Relaxed structures: W3Cd on amorphous Al2O3

The learned potential PET-MAD made the oxide and the electrode by melting and quenching. DFT then relaxed the atoms toward forces of 0.1 eV/Å.

A periodic stack of oxide and electrode (Al58Cd18O87W52), relaxed in r2SCAN:
215
Lattice="10.5 0 0 0 10.5 0 0 0 27.4317" pbc="T T T"
O 7.346 8.572 0.151
Al 9.7 3.48 0.45
O 1.671 6.088 0.528
O 6.715 5.835 0.712
Al 0.03 6.504 0.72
O 0.994 3.366 1.084
O 3.905 4.78 1.142
O 4.034 1.876 1.178
O 8.865 2.057 1.249
O 6.303 3.338 1.343
O 9.627 5.079 1.362
O 2.237 9.733 1.383
Al 4.673 0.085 1.504
O 6.459 0.376 1.467
Al 9.731 0.509 1.605
Al 7.189 1.909 1.8
Al 7.022 9.171 1.813
Al 4.629 3.34 1.95
Al 2.589 5.69 1.936
O 0.027 7.825 1.96
O 5.242 8.806 1.981
O 0.636 1.193 2.326
Al 1.574 8.499 2.45
O 8.731 9.761 2.407
Al 6.715 6.057 2.477
O 2.84 7.32 2.677
O 7.517 7.626 2.711
Al 1.115 3.019 2.828
Al 2.188 0.506 2.915
Al 9.301 4.85 3.09
O 3.963 0.211 3.194
Al 4.468 7.817 3.219
Al 9.173 8.044 3.204
O 7.577 4.728 3.28
O 1.908 4.777 3.326
O 5.204 6.215 3.373
O 7.172 1.995 3.524
O 2.338 2.12 3.726
O 10.087 3.41 3.703
O 5.009 3.581 3.652
O 9.583 6.346 3.829
O 1.331 9.635 3.809
Al 6.802 3.556 4.392
Al 4.553 4.93 4.763
O 4.475 8.677 4.761
O 9.592 8.471 4.923
Al 4.609 10.457 4.855
O 9.42 0.732 4.955
Al 7.658 1.094 4.968
Al 1.999 5.256 5.159
Al 0.109 9.881 5.156
O 6.249 0.226 5.348
Al 9.834 2.49 5.257
O 3.458 6.299 5.316
Al 2.484 2.297 5.482
O 8.09 2.797 5.612
O 3.16 3.927 5.648
O 6.074 4.656 5.621
Al 9.706 6.734 5.556
O 3.354 0.765 5.919
O 0.854 2.546 6.012
O 0.668 5.931 5.96
Al 4.187 7.671 6.192
O 8.271 6.451 6.478
O 0.905 9.938 6.644
Al 6.757 5.667 6.91
O 5.648 7.067 6.939
Al 2.49 10.235 7.235
O 3.471 8.765 7.345
Cd 7.611 8.497 7.611
Cd 8.114 3.483 8.55
Cd 3.048 3.813 8.456
Cd 9.34 0.349 8.854
Cd 4.889 7.834 9.116
Cd 10.046 7.859 9.318
Cd 0.41 4.573 9.448
Cd 5.676 4.718 9.434
Cd 1.551 1.342 9.613
Cd 6.713 1.202 9.685
Cd 2.241 8.896 10.107
Cd 8.449 5.697 10.392
W 7.412 8.815 10.434
Cd 4.257 2.324 10.705
W 3.098 5.59 10.707
W 9.373 2.473 10.96
W 5.119 9.852 11.323
W 10.33 9.869 11.353
W 6.034 6.837 11.516
W 0.844 6.639 11.575
W 7.083 3.441 11.839
W 1.783 3.591 11.778
W 8.019 0.378 12.098
W 2.773 0.321 12.2
W 3.671 7.712 12.341
W 8.923 7.758 12.353
W 9.898 4.544 12.648
W 4.63 4.601 12.58
W 0.335 1.423 12.973
W 5.607 1.384 13.075
W 1.247 8.744 13.266
W 6.511 8.791 13.316
W 7.49 5.594 13.511
W 2.212 5.612 13.575
W 3.167 2.525 13.783
W 8.44 2.472 13.9
W 4.063 9.775 14.19
W 9.362 9.837 14.204
W 5.048 6.672 14.4
W 10.291 6.647 14.494
W 0.757 3.525 14.776
W 6.039 3.543 14.762
W 1.728 0.336 15.101
W 7.03 0.338 15.089
W 2.69 7.679 15.345
W 7.934 7.746 15.341
W 3.666 4.546 15.576
W 8.876 4.546 15.614
Cd 4.577 1.34 16.019
W 9.865 1.36 16.013
W 0.268 8.695 16.259
W 5.511 8.708 16.252
W 1.303 5.626 16.519
W 6.486 5.689 16.452
W 2.142 2.567 16.837
W 7.446 2.593 16.841
W 3.098 9.617 17.179
W 8.47 9.606 17.242
W 4.152 6.569 17.465
W 5.079 3.595 17.694
Cd 9.364 6.505 17.787
W 0.818 0.299 17.97
Cd 10.044 3.449 18.179
W 1.641 7.716 18.228
W 6.692 7.684 18.215
Cd 6.038 0.359 18.285
W 2.741 4.509 18.442
W 7.282 4.668 18.608
Cd 3.484 1.396 19.053
W 9.985 8.954 19.11
O 2.369 4.567 20.375
Al 2.943 6.448 20.402
O 3.663 8.229 20.478
O 7.049 5.121 20.652
Al 5.102 9.306 20.67
Al 8.759 4.394 20.83
O 6.331 7.798 20.798
O 6.7 10.309 20.928
O 9.372 8.525 21.058
O 1.551 7.268 21.31
O 8.031 2.758 21.355
O 10.405 3.633 21.387
Al 7.673 8.888 21.394
Al 5.863 6.139 21.455
O 0.249 1.071 21.606
Al 1.661 3.566 21.61
O 4.114 5.936 21.708
Al 6.96 1.384 21.765
Al 10.405 7.332 21.936
O 9.471 5.808 21.979
Al 2.992 8.461 22.115
Al 9.493 2.092 22.176
O 4.49 9.584 22.364
O 2.475 2.19 22.537
O 5.474 1.637 22.621
O 8.353 0.749 22.752
Al 1.346 0.772 22.841
O 1.899 9.628 22.803
O 1.646 4.774 22.981
Al 10.363 4.728 23.139
O 7.515 8.688 23.15
Al 4.066 2.344 23.348
O 6.208 6.071 23.269
Al 3.189 5.58 23.43
O 4.389 4.057 23.62
O 2.996 7.426 23.563
O 9.873 3.066 23.672
O 0.027 7.695 23.743
Al 5 10.285 23.933
Al 6.468 7.637 24.093
Al 8.186 10.193 24.149
Al 5.956 4.576 24.287
Al 1.157 8.999 24.296
O 7.281 3.399 24.41
O 0.556 0.248 24.453
O 6.555 0.211 24.652
O 4.023 1.155 24.721
O 9.6 5.335 24.691
O 5.075 8.55 24.692
Al 9.274 7.081 25.047
Al 9.034 3.632 25.132
Al 7.017 1.801 25.24
O 3.153 5.804 25.248
O 8.995 9.034 25.205
Al 3.618 7.59 25.329
O 8.688 1.263 25.402
O 7.387 6.979 25.451
O 2.232 8.8 25.764
Al 10.382 0.982 25.955
O 5.592 4.83 26.016
O 0.022 2.877 26.29
O 5.973 2.3 26.51
O 3.252 3.293 26.457
Al 4.299 1.727 26.591
O 1.632 1.019 26.731
Al 3.908 5.143 26.694
O 8.333 3.903 26.777
O 4.584 7.065 26.821
O 9.785 7.312 26.794
Al 8.95 8.905 26.933
Al 1.7 2.76 27.029
Al 6.366 7.141 26.975
Al 2.494 10.012 27.072
O 4.187 10.46 27.148
Al 6.661 4.146 27.254
O 9.892 10.331 27.387

A periodic stack of oxide and electrode (Al58Cd18O87W52), relaxed in r2SCAN:
215
Lattice="10.5 0 0 0 10.5 0 0 0 27.948" pbc="T T T"
O 1.25 1.82 0.072
O 6.149 3.488 0.412
Al 2.805 5.802 0.412
O 8.953 4.508 0.47
Al 0.217 0.373 0.552
Al 5.703 1.768 0.642
O 2.768 4.089 0.741
O 6.473 5.976 0.655
O 3.928 1.339 0.788
O 1.65 9.764 0.943
Al 3.478 10.085 0.919
O 0.97 6.027 1.092
Al 2.618 2.487 1.167
Al 1.06 7.861 1.152
Al 7.358 4.581 1.337
Al 5.622 7.518 1.325
O 9.725 8.231 1.324
Al 10.088 5.202 1.667
O 4.017 6.563 1.681
O 4.876 9.328 1.741
O 10.049 1.038 2.042
O 6.168 1.336 2.283
O 8.826 6.114 2.564
O 7.958 9.661 2.674
O 0.149 3.986 2.803
O 6.558 7.548 2.798
O 1.86 7.73 2.801
Al 6.203 10.085 2.821
O 2.192 2.172 2.868
Al 8.408 7.916 2.946
Al 0.415 2.259 3.026
O 7.349 4.01 2.969
Al 3.2 6.482 3.29
Al 9.111 0.31 3.496
Al 6.551 2.571 3.704
O 2.598 4.876 3.821
Al 8.001 5.448 4.083
O 7.761 1.307 4.211
O 4.798 2.84 4.209
Al 0.96 8.213 4.211
O 10.066 9.311 4.24
Al 2.978 3.061 4.319
O 10.286 1.423 4.413
Al 0.755 4.813 4.398
O 5.755 9.492 4.404
O 4.116 7.261 4.645
Al 6.017 7.514 4.572
O 8.152 7.313 4.699
O 6.289 5.684 4.773
O 9.434 4.767 4.921
O 0.857 6.573 4.941
O 2.064 9.093 5.243
O 1.322 3.312 5.259
O 6.898 3.146 5.575
O 3.3 1.641 5.714
Al 7.813 1.571 6.028
Al 0.28 2.038 5.977
Al 4.974 2.373 6.029
Al 2.606 0.089 6.133
Al 3.285 8 6.057
Al 10.059 9.718 6.132
Al 5.722 9.771 6.146
Al 6.248 4.704 6.243
O 8.568 0.004 6.408
O 6.366 8.087 6.367
O 6.054 0.976 6.48
O 0.89 0.449 6.588
Al 9.198 4.437 6.643
Al 8.066 7.394 6.618
O 4.008 9.543 6.65
O 9.273 2.65 6.698
O 9.932 8.025 6.697
Al 0.68 6.723 6.765
O 4.859 3.897 6.935
O 7.765 5.485 6.915
O 2.302 7.164 7.216
O 0.069 5.217 7.388
Cd 5.657 7.263 9.047
Cd 8.029 9.31 9.057
Cd 0.802 4.244 9.515
Cd 4.537 4.525 9.459
Cd 5.461 1.034 9.647
Cd 8.658 6.644 9.551
Cd 2.666 6.888 9.558
Cd 7.182 3.252 10.236
Cd 0.17 1.438 10.541
Cd 2.911 2.099 10.559
Cd 0.257 9.073 10.605
W 3.614 9.611 10.99
W 6.082 9.095 11.24
W 7.923 0.638 11.257
W 0.08 6.165 11.654
W 4.932 6.654 11.8
W 2.404 4.795 11.859
W 9.646 3.766 11.999
W 7.459 5.515 11.973
W 8.37 8.146 12.179
W 4.881 3.724 12.309
W 2.317 7.596 12.271
W 4.64 0.999 12.637
W 1.869 10.266 12.839
W 9.64 0.414 13.141
W 7.467 2.73 13.093
W 1.433 2.368 13.251
W 6.871 10.365 13.426
W 0.038 8.261 13.526
W 4.235 9.008 13.683
W 6.424 7.634 13.88
W 0.947 5.292 14.054
W 3.761 6.114 14.056
W 8.828 5.861 14.15
W 6.093 4.985 14.288
W 3.409 3.519 14.483
W 9.838 2.999 14.578
W 3.106 0.83 15.047
W 5.583 2.082 14.977
W 2.163 8.265 15.11
W 8.576 8.79 15.056
W 0.538 0.216 15.422
W 8.181 0.974 15.396
W 7.699 3.615 16.031
W 6.115 9.665 16.024
W 1.458 3.044 16.148
W 10.397 7.187 16.123
W 4.895 7.249 16.225
W 2.337 5.792 16.345
W 7.492 6.227 16.422
W 4.922 4.547 16.55
W 10.037 4.696 16.881
W 3.491 9.589 16.935
W 6.575 1.4 17.369
W 9.571 1.961 17.438
Cd 3.7 2.148 17.631
W 8.969 9.857 17.574
W 1.281 0.587 17.805
W 1.027 8.514 17.942
W 6.185 8.681 18.338
W 3.614 5.329 18.72
W 1.074 6.01 18.72
W 6.043 6.151 18.66
Cd 8.885 7.224 18.76
W 3.526 7.814 18.814
Cd 8.171 4.067 18.968
Cd 1.269 3.142 19.134
Cd 5.6 3.137 19.435
Cd 4.452 0.198 19.475
Cd 7.398 0.446 19.908
Al 10.361 0.56 20.514
O 0.845 5.382 20.537
O 3.357 8.338 20.854
O 0.46 2.138 21.1
O 6.416 6.904 21.113
O 0.455 9.425 21.234
Al 5.953 5.034 21.41
Al 4.784 7.534 21.579
O 8.991 0.251 21.792
Al 1.964 8.806 21.839
O 5.233 3.367 21.876
O 4.371 5.788 22.039
Al 0.372 6.051 22.011
O 9.453 7.093 22.018
Al 7.71 6.937 22.322
Al 9.469 9.033 22.309
O 1.659 7.177 22.598
O 6.69 0.679 22.741
Al 0.688 2.797 22.679
Al 3.79 4.265 22.807
O 5.091 8.773 22.822
O 2.435 3.018 23.032
O 7.119 5.398 22.988
O 7.8 8.546 23.005
O 0.198 4.585 23.137
Al 5.736 2.122 23.182
O 2.323 9.888 23.239
Al 8.419 1.223 23.373
O 10.27 1.573 23.685
Al 6.648 9.671 23.714
O 7.404 2.772 23.79
O 4.379 0.924 23.912
O 10.253 9.208 23.899
Al 4.031 9.604 23.985
O 4.686 3.375 24.157
Al 2.316 6.847 24.199
Al 0.919 0.05 24.308
O 3.139 5.332 24.279
Al 3.254 2.154 24.448
Al 7.287 4.403 24.461
O 8.001 0.185 24.848
Al 10.483 5.043 24.836
O 3.227 8.148 24.944
O 0.696 6.657 25.008
O 5.596 9.438 25.146
O 1.814 1.328 25.191
O 8.79 4.853 25.339
Al 10.334 8.238 25.386
Al 4.16 4.532 25.495
O 6.049 4.723 25.743
O 1.078 9.417 25.948
O 3.205 3.113 26.042
O 0.458 3.922 26.166
Al 1.593 2.58 26.45
Al 8.083 0.787 26.504
O 9.097 7.816 26.457
Al 2.581 8.669 26.503
O 8.617 2.356 26.706
Al 9.25 3.878 26.793
Al 5.694 9.593 26.868
O 4.061 5.551 27.008
O 3.932 9.565 27.225
O 6.405 0.693 27.312
Al 5.657 4.976 27.438
O 9.216 10.339 27.591
O 2.224 7.476 27.707
O 6.722 8.531 27.933
Al 8.61 8.629 27.88

A periodic stack of oxide and electrode (Al58Cd18O87W52), relaxed in r2SCAN:
215
Lattice="10.5 0 0 0 10.5 0 0 0 27.8773" pbc="T T T"
O 4.148 4.788 0.044
O 4.822 1.889 0.134
O 10.376 6.827 0.246
O 7.019 3.667 0.337
Al 5.991 8.037 0.374
O 6.023 9.762 0.391
Al 5.33 3.576 0.559
O 0.565 1.127 0.66
Al 0.82 2.893 0.842
O 7.684 7.556 0.847
Al 2.631 4.819 0.984
O 4.495 7.572 1.141
Al 5.856 0.758 1.158
O 0.675 9.037 1.288
Al 8.135 3.07 1.499
O 7.534 1.344 1.728
O 2.425 3.153 1.676
O 9.888 3.433 1.738
O 1.859 6.067 1.998
Al 0.465 7.32 1.981
Al 0.926 0.09 2.092
O 5.034 3.6 2.362
O 4.857 0.956 2.665
O 6.301 6.3 2.678
O 9.445 6.413 2.677
Al 7.84 7.274 2.695
Al 3.624 2.373 2.76
Al 4.725 7.141 2.784
Al 8.271 0.266 2.92
O 2.417 0.557 2.854
O 7.897 4.029 2.973
O 7.737 9.085 3.042
O 10.034 0.302 3.128
Al 6.245 4.609 3.231
Al 9.587 4.687 3.299
Al 3.845 10.236 3.463
O 4.639 8.665 3.666
Al 2.03 6.017 3.81
O 3.848 5.984 3.797
O 1.02 7.594 3.836
O 0.801 4.593 4.028
O 3.056 2.935 4.366
O 8.061 0.72 4.634
O 7.656 7.223 4.7
O 6.301 4.767 4.941
Al 7.712 8.972 4.871
Al 9.964 0.394 4.952
O 10.349 2.119 5.16
Al 1.388 3.036 5.202
O 3.744 10.291 5.233
O 9.193 4.916 5.263
O 9.351 9.227 5.336
Al 0.371 8.357 5.374
Al 4.835 8.887 5.522
O 2.216 5.893 5.617
O 1.041 10.042 5.58
Al 7.627 5.791 5.685
Al 3.987 5.861 5.705
O 6.367 9.714 5.718
Al 0.483 5.549 5.939
O 5.497 2.1 5.993
Al 3.899 2.719 5.965
Al 6.968 1.059 6.096
O 4.675 7.346 6.212
Al 9.444 3.275 6.301
Al 2.467 0.149 6.392
O 7.779 2.732 6.383
O 2.381 1.93 6.467
Al 6.264 3.828 6.52
O 4.376 4.32 6.533
O 0.645 3.951 6.607
O 0.062 7.115 6.568
O 7.138 5.231 7.246
O 3.081 9.856 7.773
Cd 7.398 10.453 8.658
Cd 1.468 2.34 8.786
Cd 9.091 2.636 9.037
Cd 10.234 7.563 8.957
Cd 10.265 10.485 9.225
Cd 5.92 7.998 9.303
Cd 6.255 2.441 9.621
Cd 3.013 4.615 9.644
W 3.233 10.028 9.66
Cd 0.087 4.737 10.109
Cd 7.897 5.977 10.08
W 3.692 1.876 10.553
W 8.372 8.906 11.053
W 1.242 8.981 11.101
W 5.553 10.134 11.197
W 8.356 1.016 11.28
Cd 5.391 4.925 11.259
W 3.864 8.057 11.381
W 0.508 1.88 11.631
W 8.18 3.594 11.777
W 2.111 6.119 11.877
W 10.033 6.962 11.985
W 6.467 7.572 12.213
W 2.758 0.387 12.416
W 5.764 1.919 12.422
W 3.098 3.426 12.588
W 0.388 4.191 12.908
W 10.344 10.096 13.017
W 7.423 10.205 13.323
W 4.124 6.33 13.54
W 2.051 8.332 13.496
W 8.721 2.35 13.841
W 8.516 5.312 13.789
W 4.748 9.516 13.873
W 8.853 8.032 14.014
W 5.747 4.033 14.096
W 1.037 2.009 14.24
W 3.804 1.797 14.513
W 0.738 6.304 14.477
W 6.48 6.838 14.812
W 2.731 4.471 14.971
W 6.492 1.474 15.101
W 2.055 10.285 15.244
W 9.255 0.023 15.462
W 10.303 4.163 15.698
W 3.459 7.689 15.767
W 6.639 9.191 15.851
W 0.425 8.461 15.989
W 7.357 4.161 16.19
W 9.1 6.495 16.396
W 4.745 5.402 16.502
W 4.415 0.141 16.668
W 9.018 2.214 16.704
W 1.939 2.547 16.664
W 4.647 2.788 16.735
W 1.613 6.131 17.093
W 7.008 0.777 17.491
W 6.603 6.912 17.45
W 8.546 8.912 17.526
W 2.544 8.927 17.862
Cd 0.309 0.267 18.017
W 5.477 9.209 18.632
Cd 3.095 4.26 18.707
W 4.123 7.137 18.717
W 0.458 7.644 18.722
Cd 3.149 1.164 18.92
Cd 0.157 3.186 18.899
Cd 6.096 4.275 18.896
Cd 8.871 5.401 19.04
Cd 7.783 7.938 19.959
O 3.853 7.033 20.802
O 1.035 7.278 20.833
O 8.926 2.335 20.913
Al 7.478 3.256 20.884
O 5.476 9.648 20.869
O 1.835 4.461 21.018
Al 2.362 6.1 21.12
Al 4.263 8.574 21.617
O 0.904 1.666 21.653
O 6.134 2.118 21.677
O 2.725 9.551 21.712
Al 8.935 5.903 21.822
Al 1.146 8.711 21.805
O 10.341 9.858 21.843
Al 6.35 0.334 21.879
O 3.268 2.088 21.879
Al 9.661 1.182 21.976
Al 1.752 3.147 22.075
O 8.043 0.096 22.181
O 7.744 4.597 22.196
O 8.37 7.575 22.152
Al 2.256 0.658 22.251
Al 4.716 2.834 22.454
O 4.927 4.589 22.673
Al 8.9 9.141 22.661
O 2.59 6.118 22.968
O 9.994 5.737 23.308
O 4.659 7.977 23.271
O 5.619 0.078 23.469
Al 6.559 4.512 23.456
O 1.02 8.215 23.525
Al 4.332 6.134 23.619
O 9.82 1.808 23.732
Al 1.078 6.487 23.788
O 1.734 0.348 23.912
O 1.758 3.257 23.887
O 4.497 2.532 24.22
O 6.918 2.963 24.227
O 6.216 6.004 24.286
O 9.325 9.37 24.363
Al 5.872 1.404 24.721
Al 5.072 9.237 24.71
Al 0.607 9.591 24.696
Al 0.968 1.777 24.753
Al 8.517 2.39 24.789
Al 3.201 3.479 24.975
Al 9.544 5.376 25.047
O 3.792 5.207 25.21
O 6.793 8.754 25.283
O 0.7 5.923 25.425
O 7.579 0.986 25.468
O 9.236 3.779 25.532
Al 6.883 7.001 25.526
O 4.803 0.315 25.722
Al 8.204 9.852 25.654
O 4.039 8.142 25.782
O 0.223 0.621 25.888
O 8.565 6.643 25.965
O 2.567 2.253 26.103
O 1.09 8.769 26.211
Al 4.181 6.223 26.712
Al 3.649 1.011 26.858
O 5.876 6.759 26.931
Al 2.725 8.565 26.86
Al 1.024 6.014 27.113
O 9.141 9.343 27.105
O 2.576 6.789 27.323
Al 0.444 10.113 27.369
Al 8.954 7.613 27.516
O 2.702 10.195 27.527
O 1.268 4.384 27.752

A periodic stack of oxide and electrode (Al58Cd18O87W52), relaxed in r2SCAN:
215
Lattice="10.5 0 0 0 10.5 0 0 0 28.9105" pbc="T T T"
O 8.03 9.578 0.002
Al 3.797 1.212 0.227
O 4.718 2.749 0.218
Al 2.146 5.39 0.432
O 5.763 7.492 0.412
Al 9.355 5.273 0.496
O 5.109 10.387 0.481
Al 4.472 8.748 0.615
O 8.739 3.562 0.718
Al 6.363 3.184 0.772
Al 9.813 9.523 0.8
Al 6.814 10.459 0.923
O 9.945 0.763 0.957
O 7.222 1.652 0.952
O 0.499 4.961 0.968
O 8.305 6.415 1.103
O 1.19 9.384 1.096
O 2.316 7 1.155
Al 1.304 0.696 1.519
Al 8.995 2.044 1.735
O 5.91 4.772 1.659
Al 6.718 6.478 1.661
O 3.109 1.244 2.033
O 2.677 4.444 1.997
O 3.959 8.832 2.301
O 0.407 2.418 2.448
O 9.36 8.882 2.356
Al 0.971 4.111 2.511
Al 4.333 4.666 2.598
O 6.709 9.737 2.566
Al 2.926 7.454 2.751
O 4.258 6.326 3.199
O 0.963 0.028 3.299
O 8.221 1.93 3.282
O 6.933 7.24 3.291
Al 3.729 1.916 3.547
Al 7.99 8.82 3.539
Al 0.272 8.907 3.473
Al 5.102 9.593 3.464
O 4.632 3.442 3.797
O 5.111 0.815 3.871
O 0.187 4.623 3.929
O 1.594 7.743 3.873
Al 0.731 1.581 4.025
Al 6.901 1.261 4.184
Al 5.529 6.904 4.378
O 2.246 2.407 4.481
O 9.442 8.488 4.658
O 5.024 8.486 4.769
O 7.665 10.291 4.907
O 5.901 5.463 5.307
O 10.331 1.104 5.425
O 6.579 2.435 5.464
O 2.405 5.527 5.509
Al 10.264 4.807 5.577
Al 1.62 7.067 5.636
Al 5.318 3.74 5.678
Al 2.421 3.804 5.783
Al 8.937 0.146 6.068
O 8.625 4.396 6.086
O 10.473 6.471 6.116
Al 9.288 7.771 6.268
O 3.882 3.306 6.483
O 0.74 3.544 6.502
Al 7.231 5.514 6.535
O 1.648 8.502 6.6
Al 7.687 2.99 6.706
O 7.766 7.112 6.677
Al 0.049 1.997 6.958
O 9.559 9.345 7.109
O 8.758 1.685 7.161
O 6.484 4.11 7.337
Al 0.796 9.405 7.803
O 0.901 0.806 7.89
Cd 5.23 2.106 9.606
Cd 3.892 9.78 9.774
W 0.965 0.733 9.921
Cd 5.262 4.851 10.105
W 9.02 8.063 10.158
Cd 10.229 4.853 10.274
W 5.992 7.664 10.526
W 1.06 8.827 10.49
Cd 2.665 3.082 10.618
W 7.972 2.903 11.17
W 7.691 5.924 11.263
W 6.26 0.248 11.407
Cd 2.811 6.769 11.548
W 9.719 10.211 11.612
W 0.123 2.389 11.903
W 2.505 0.333 12.038
W 10.034 7.104 12.221
W 7.447 8.705 12.277
W 5.405 6.699 12.718
Cd 3.921 4.354 12.826
W 1.153 4.675 12.945
W 4.58 9.312 12.878
W 6.622 4.022 13.083
W 9.149 4.435 13.114
W 8.32 1.392 13.225
W 5.129 1.646 13.195
W 1.445 8.802 13.274
W 2.336 2.3 13.823
W 0.454 0.51 13.968
W 7.894 6.589 14.155
W 9.208 8.985 14.201
Cd 3.256 7.412 14.844
W 6.506 0.16 14.88
W 10.413 3.124 14.978
Cd 0.285 6.567 15.035
W 6.011 8.126 14.984
W 3.285 10.475 14.982
W 7.331 2.764 15.237
W 5.478 5.26 15.304
W 2.562 4.669 15.383
W 4.495 2.585 15.544
W 9.191 0.779 15.924
W 8.652 4.896 16.075
W 0.812 9.232 16.154
W 1.645 1.631 16.49
W 8.186 8.943 16.629
W 0.636 4.495 17.258
W 4.497 6.647 17.3
W 7.051 6.584 17.253
W 5.498 9.226 17.308
W 6.827 1.068 17.441
W 6.221 3.796 17.463
W 1.954 6.86 17.496
W 2.896 9.385 17.596
W 4.007 1.354 17.707
W 9.078 2.795 17.728
W 3.365 4.082 17.657
W 9.826 7.125 17.894
W 10.157 10.322 18.118
W 8.472 5.008 18.932
Cd 1.155 2.372 19.172
W 0.962 8.42 19.362
Cd 7.701 8.825 19.358
Cd 5.502 5.461 19.745
Cd 2.041 5.357 19.886
Cd 4.01 7.928 19.886
Cd 5.517 0.034 20.043
Cd 8.393 1.13 19.999
Cd 4.76 2.793 20.066
Cd 2.67 0.168 20.247
Al 9.465 7.136 20.838
O 9.058 5.367 20.854
O 0.519 7.921 21.391
Al 10.069 4.22 21.738
O 0.332 2.577 21.893
O 1.007 5.168 21.901
O 8.431 7.766 22.217
O 8.741 0.438 22.31
O 3.267 3.774 22.384
O 2.28 0.803 22.503
O 6.477 5.688 22.544
Al 2.038 2.513 22.635
Al 4.87 4.713 22.552
O 8.739 3.575 22.85
Al 9.478 1.89 22.854
Al 1.176 8.126 23.011
Al 8.83 9.345 23.015
Al 2.159 5.136 23.255
O 3.768 5.98 23.251
O 2.788 8.825 23.322
Al 7.134 7.164 23.438
Al 7.384 4.516 23.515
Al 3.255 0.1 23.759
O 5.894 3.562 23.779
O 10.453 9.17 23.803
O 1.388 6.654 24.006
O 1.497 3.465 24.104
Al 3.826 7.539 24.097
O 5.571 7.779 24.051
O 7.629 8.989 24.25
O 3.673 1.829 24.41
O 9.778 1.72 24.565
O 7.915 5.872 24.601
O 4.447 9.965 24.895
Al 5.37 2.27 24.958
Al 6.059 9.232 25.022
O 6.782 1.215 25.32
Al 2.857 3.242 25.44
Al 0.086 3.103 25.497
O 10.297 4.87 25.564
Al 0.072 9.182 25.584
Al 8.498 1.138 25.741
O 2.592 5.066 25.673
Al 1.058 6.157 25.751
O 3.392 7.654 25.827
O 10.217 7.438 25.894
Al 8.94 6.116 26.095
O 4.516 3.246 26.209
O 1.527 9.971 26.185
O 9.127 10.027 26.294
O 1.527 2.431 26.362
Al 3.844 9.347 26.619
O 9.099 2.506 26.718
O 5.663 8.831 26.753
Al 3.39 6.159 26.898
O 5.194 5.9 27.039
O 7.811 7.342 26.974
Al 1.982 0.91 27.134
O 3.71 0.562 27.274
Al 6.136 7.285 27.516
Al 8.705 8.747 27.518
O 1.662 6.565 27.599
Al 4.9 4.078 27.713
O 9.034 5.167 27.66
Al 8.367 3.563 27.848
O 6.657 3.768 28.001
O 3.279 8.616 28.242
O 3.397 4.879 28.263
O 10.253 8.441 28.324
O 1.947 1.26 28.84
Al 1.566 8.107 28.753
